FrRb2Br3 (P-3m1)

The starting structure is a guess, made by putting other elements into another crystal's structure, with its cell estimated from like compounds, by learned potentials and a fit to DFT's volumes.

Method
HSE06: hybrid DFT (our DFT code), gave the structure
r2SCAN: meta-GGA DFT (our DFT code), relaxed for itself
r2SCAN+SOC: meta-GGA DFT (our DFT code), at the HSE06 geometry

Computing times, on virtual CPUs of a shared AMD EPYC server
Method | k-points | One run
HSE06 (our DFT code) | 6×6×2 | 43 s on 2 CPUs
HSE06 (VASP) | 6×6×2 | not given
r2SCAN (our DFT code) | 6×6×2 | 30 s on 1 CPU
r2SCAN+SOC (our DFT code) | 6×6×2 | 54 s on 1 CPU
One run is the wall time to compute the 6-atom cell from scratch, at fixed geometry with those k-points, plus any analysis of its bands, orbitals and charges, which differs between methods.

The formation energy's elemental references include the Br2 molecule.

Structure
The crystal is trigonal, P-3m1 (No. 164), with a = 5.045 Å, c = 12.432 Å. Its sites are Br 1b (0, 0, 1/2), 2d (2/3, 1/3, 0.1839); Rb 2d (1/3, 2/3, 0.3419); Fr 1a (0, 0, 0). Fr has 6 Br at 3.70 Å; Rb has 6 Br at 3.51 Å.

Properties
Property | Method and value
Band gap (eV) | HSE06 gives 5.17, r2SCAN gives 4.64, r2SCAN+SOC gives 4.45
Formation energy (eV/atom) | HSE06 gives −1.913, r2SCAN gives −2.064
Volume per atom (Å³) | HSE06 gives 45.66, r2SCAN gives 44.82
Harmonic-mean electron mass (m_e) | r2SCAN gives 0.378, r2SCAN+SOC gives 0.379
Harmonic-mean hole mass (m_e) | r2SCAN gives 1.72, r2SCAN+SOC gives 1.58

In HSE06 the gap is direct; the valence edge is mainly Br p; the conduction edge is mainly Br s, Fr s and Rb s.

Stability
At 0 K, PBEsol in our DFT code finds no imaginary vibration at the zone centre.